Relaxed crystal structures

La2Au5Ge3 (Ibam), relaxed in r2SCAN:
{"group": "Ibam", "cell": {"a": 10.377, "b": 12.899, "c": 6.359}, "sites": [["La", "8j", 0.2426, 0.3713, 0], ["Au", "4a", 0, 0, 0.25], ["Au", "8g", 0, 0.2334, 0.25], ["Au", "8j", 0.1242, 0.6195, 0], ["Ge", "4b", 0.5, 0, 0.25], ["Ge", "8j", 0.1373, 0.1202, 0]]}

La2Pt5Bi3 (Ibam), relaxed in r2SCAN:
{"group": "Ibam", "cell": {"a": 9.55, "b": 13.23, "c": 7.557}, "sites": [["La", "8j", 0.2613, 0.3586, 0], ["Pt", "4a", 0, 0, 0.25], ["Pt", "8g", 0, 0.2161, 0.25], ["Pt", "8j", 0.0653, 0.6445, 0], ["Bi", "4b", 0.5, 0, 0.25], ["Bi", "8j", 0.1498, 0.1105, 0]]}

La2Pd3Hg5 (Ibam), relaxed in r2SCAN:
{"group": "Ibam", "cell": {"a": 10.764, "b": 14.409, "c": 5.893}, "sites": [["La", "8j", 0.2964, 0.3478, 0], ["Hg", "4a", 0, 0, 0.25], ["Hg", "8g", 0, 0.3097, 0.25], ["Hg", "8j", 0.1954, 0.5668, 0], ["Pd", "4b", 0.5, 0, 0.25], ["Pd", "8j", 0.0891, 0.1608, 0]]}

La2Pb5Sn3 (Cmmm), relaxed in r2SCAN:
{"group": "Cmmm", "cell": {"a": 4.749, "b": 26.356, "c": 4.792}, "sites": [["La", "4i", 0, 0.0887, 0], ["Sn", "4j", 0, 0.3965, 0.5], ["Sn", "2b", 0.5, 0, 0], ["Pb", "2d", 0, 0, 0.5], ["Pb", "4j", 0, 0.1961, 0.5], ["Pb", "4i", 0, 0.3042, 0]]}

La2Sn3Bi5 (Cmmm), relaxed in r2SCAN:
{"group": "Cmmm", "cell": {"a": 4.749, "b": 27.182, "c": 4.755}, "sites": [["La", "4i", 0, 0.0912, 0], ["Sn", "4j", 0, 0.3967, 0.5], ["Sn", "2b", 0.5, 0, 0], ["Bi", "2d", 0, 0, 0.5], ["Bi", "4j", 0, 0.1914, 0.5], ["Bi", "4i", 0, 0.3102, 0]]}

La2Tl5Sn3 (Cmmm), relaxed in r2SCAN:
{"group": "Cmmm", "cell": {"a": 4.827, "b": 24.466, "c": 4.868}, "sites": [["La", "4i", 0, 0.0947, 0], ["Sn", "4j", 0, 0.403, 0.5], ["Sn", "2b", 0.5, 0, 0], ["Tl", "2d", 0, 0, 0.5], ["Tl", "4j", 0, 0.1994, 0.5], ["Tl", "4i", 0, 0.2971, 0]]}

La2Hg5Sn3 (Cmmm), relaxed in r2SCAN:
{"group": "Cmmm", "cell": {"a": 4.665, "b": 23.422, "c": 4.815}, "sites": [["La", "4i", 0, 0.1021, 0], ["Sn", "4j", 0, 0.3998, 0.5], ["Sn", "2b", 0.5, 0, 0], ["Hg", "2d", 0, 0, 0.5], ["Hg", "4j", 0, 0.2025, 0.5], ["Hg", "4i", 0, 0.2935, 0]]}

La2Hg5Ga3 (Cmmm), relaxed in r2SCAN:
{"group": "Cmmm", "cell": {"a": 4.384, "b": 25.305, "c": 4.445}, "sites": [["La", "4i", 0, 0.0996, 0], ["Ga", "4j", 0, 0.4292, 0.5], ["Ga", "2b", 0.5, 0, 0], ["Hg", "2d", 0, 0, 0.5], ["Hg", "4j", 0, 0.199, 0.5], ["Hg", "4i", 0, 0.3001, 0]]}

La2In3Pb5 (Cmmm), relaxed in r2SCAN:
{"group": "Cmmm", "cell": {"a": 5.019, "b": 24.688, "c": 4.766}, "sites": [["La", "4i", 0, 0.0934, 0], ["In", "4j", 0, 0.4022, 0.5], ["In", "2b", 0.5, 0, 0], ["Pb", "2d", 0, 0, 0.5], ["Pb", "4j", 0, 0.2007, 0.5], ["Pb", "4i", 0, 0.3064, 0]]}

La2Pb5Sn3 (P4/mmm), relaxed in r2SCAN:
{"group": "P4/mmm", "cell": {"a": 4.813, "c": 25.62}, "sites": [["Sn", "2f", 0, 0.5, 0], ["La", "2g", 0, 0, 0.0926], ["Sn", "2h", 0.5, 0.5, 0.0938], ["Pb", "4i", 0, 0.5, 0.1911], ["La", "2g", 0, 0, 0.2849], ["Sn", "2h", 0.5, 0.5, 0.2987], ["Pb", "4i", 0, 0.5, 0.3944], ["Pb", "1b", 0, 0, 0.5], ["Pb", "1d", 0.5, 0.5, 0.5]]}

La2Pb5Sn3 (Cmmm), relaxed in r2SCAN:
{"group": "Cmmm", "cell": {"a": 4.46, "b": 27.405, "c": 4.96}, "sites": [["Sn", "2a", 0, 0, 0], ["Pb", "2c", 0.5, 0, 0.5], ["Pb", "4j", 0, 0.1016, 0.5], ["Pb", "4i", 0, 0.41, 0], ["La", "4i", 0, 0.1906, 0], ["Sn", "4j", 0, 0.2873, 0.5]]}
